Relaxed surfaces of PbO4Na4 (Cmcm)

Miller indices refer to the conventional cell with roughly a = 9.3 Å, b = 8.3 Å, c = 7.2 Å. A slab's termination, or an adsorbate's site, needn't be the most stable one. Unless it was free, the lattice is the bulk crystal's, which may come from another functional.

A (110) slab (16 Na, 16 O and 4 Pb atoms), relaxed in r2SCAN:
36
Lattice="6.3164 0 0 0 7.0373 0 0 0 25.7969" pbc="T T F"
Na 1.916 5.278 7.61
Na 4.721 0.055 7.713
Na 4.721 3.464 7.713
O 0.591 0.001 8.046
O 0.591 3.517 8.046
O 3.515 1.759 8.336
Pb 1.488 1.759 8.725
O 3.918 5.278 8.717
Na 6.315 5.278 9.51
Na 4.892 1.759 10.194
O 0.922 1.759 10.738
Pb 3.376 5.278 10.74
O 1.419 5.278 11.395
O 4.282 3.573 11.534
O 4.282 6.983 11.534
Na 0.216 0.038 11.958
Na 2.828 1.759 11.989
Na 0.216 3.481 11.958
Na 4.301 3.557 13.839
Na 1.689 5.278 13.808
Na 4.301 6.999 13.839
O 0.235 0.055 14.263
O 0.235 3.464 14.263
O 3.098 1.759 14.402
Pb 1.141 1.759 15.057
O 3.595 5.278 15.059
Na 5.942 5.278 15.603
Na 4.518 1.759 16.287
O 0.599 1.759 17.08
Pb 3.029 5.278 17.072
O 1.002 5.278 17.461
O 3.926 3.52 17.751
O 3.926 7.036 17.751
Na 6.113 3.574 18.084
Na 6.113 6.982 18.084
Na 2.601 1.759 18.187

A (111) slab (24 Na, 24 O and 6 Pb atoms), relaxed in r2SCAN:
54
Lattice="6.3164 0 0 0.4499 9.4455 0 0 0 27.9723" pbc="T T F"
O 4.87 7.45 7.474
Na 0.787 7.741 7.488
Na 4.513 0.215 7.689
O 0.419 0.491 7.918
Na 2.688 3.218 8.332
Na 6.421 4.689 8.71
O 1.693 6.237 8.894
Pb 3.757 6.548 8.918
O 4.253 4.531 9.053
O 3.416 1.206 9.339
Pb 1.368 0.95 9.675
O 0.917 2.992 10.033
Na 4.876 2.746 10.167
Na 0.505 7.059 10.698
O 4.395 7.209 10.799
Na 5.025 9.374 10.916
Na 2.504 4.54 10.967
O 1.108 9.179 11.187
O 4.281 3.439 12.222
Na 0.347 3.322 12.359
O 0.882 5.571 12.411
Na 4.842 5.634 12.393
Na 2.963 8.156 12.356
O 4.068 0.284 13.178
Na 0.069 0.277 13.271
Pb 3.434 2.216 13.656
O 1.39 1.979 13.879
O 3.577 6.386 14.093
Pb 1.533 6.149 14.316
Na 4.898 8.088 14.702
O 0.899 8.081 14.795
Na 2.004 0.209 15.616
Na 6.441 2.731 15.579
O 4.084 2.794 15.562
Na 4.62 5.042 15.613
O 0.686 4.926 15.75
O 4.309 8.632 16.785
Na 2.463 3.825 17.005
Na 6.708 8.436 17.056
O 0.572 1.155 17.174
Na 4.462 1.305 17.275
Na 6.408 5.619 17.805
O 4.05 5.372 17.94
Pb 3.598 7.415 18.298
O 1.551 7.159 18.633
O 0.714 3.834 18.919
Pb 1.209 1.817 19.054
O 3.274 2.128 19.079
Na 4.862 3.676 19.262
Na 2.279 5.147 19.64
O 4.548 7.874 20.054
Na 0.453 8.15 20.284
Na 4.18 0.624 20.484
O 0.097 0.915 20.498

A (221) slab (32 Na, 32 O and 8 Pb atoms), relaxed in r2SCAN with the first 36 atoms held:
72
Lattice="6.3164 0 0 0.4499 15.4204 0 0 0 29.1518" pbc="T T F"
O 0.871 3.779 11.85
O 4.212 1.786 11.95
Na 6.487 7.557 12.022
Na 0.175 1.684 12.225
O 3.547 11.22 12.451
Na 4.792 13.075 12.614
Pb 1.544 11.003 12.936
O 0.755 12.938 12.874
Na 2.753 3.212 13.116
Na 2.214 14.758 13.16
Pb 3.423 6.967 13.34
O 4.212 5.032 13.403
Na 0.175 4.895 13.663
O 1.42 6.75 13.826
Na 4.342 0.866 14.052
O 0.305 0.764 14.327
Na 4.797 10.413 14.255
O 4.096 14.191 14.427
O 0.871 10.202 14.725
O 4.212 8.209 14.825
Na 6.487 13.98 14.897
Na 6.491 8.107 15.1
O 3.097 2.223 15.326
Na 4.342 4.078 15.489
O 0.305 3.941 15.749
Pb 1.094 2.006 15.812
Na 1.764 5.76 16.036
Na 2.753 9.635 15.991
Pb 3.423 13.39 16.215
O 4.212 11.455 16.278
Na 6.491 11.318 16.538
O 1.42 13.173 16.701
Na 4.342 7.289 16.927
Na 4.347 1.416 17.13
O 0.305 7.187 17.202
O 3.646 5.194 17.302
Na 2.287 2.246 7.771
Na 4.846 3.487 8.397
O 4.062 1.411 8.648
O 0.658 3.282 8.691
Na 6.227 1.146 9.405
O 3.54 4.726 9.62
Na 4.781 6.537 9.818
O 0.693 6.533 10.031
Pb 1.518 4.627 10.06
Na 2.068 8.343 10.407
Pb 3.456 0.522 10.461
O 5.004 14.242 10.622
O 1.425 0.255 10.836
Na 0.789 13.694 10.774
Na 4.809 9.933 11.252
Na 4.794 3.944 11.425
O 4.034 7.788 11.501
O 0.689 9.734 11.498
O 0.483 1.185 17.65
Na 6.039 5.028 17.727
O 4.278 14.659 17.654
Na 6.474 14.46 17.9
O 3.092 8.717 18.316
Na 4.177 10.699 18.378
O 6.279 10.151 18.53
Na 2.449 0.629 18.745
Pb 1.061 8.451 18.69
O 3.824 2.44 19.121
Pb 2.999 4.346 19.092
Na 6.053 2.436 19.334
O 0.977 4.247 19.532
Na 4.606 7.827 19.747
O 3.859 5.69 20.461
O 0.455 7.562 20.504
Na 5.988 5.486 20.755
Na 2.23 6.727 21.381
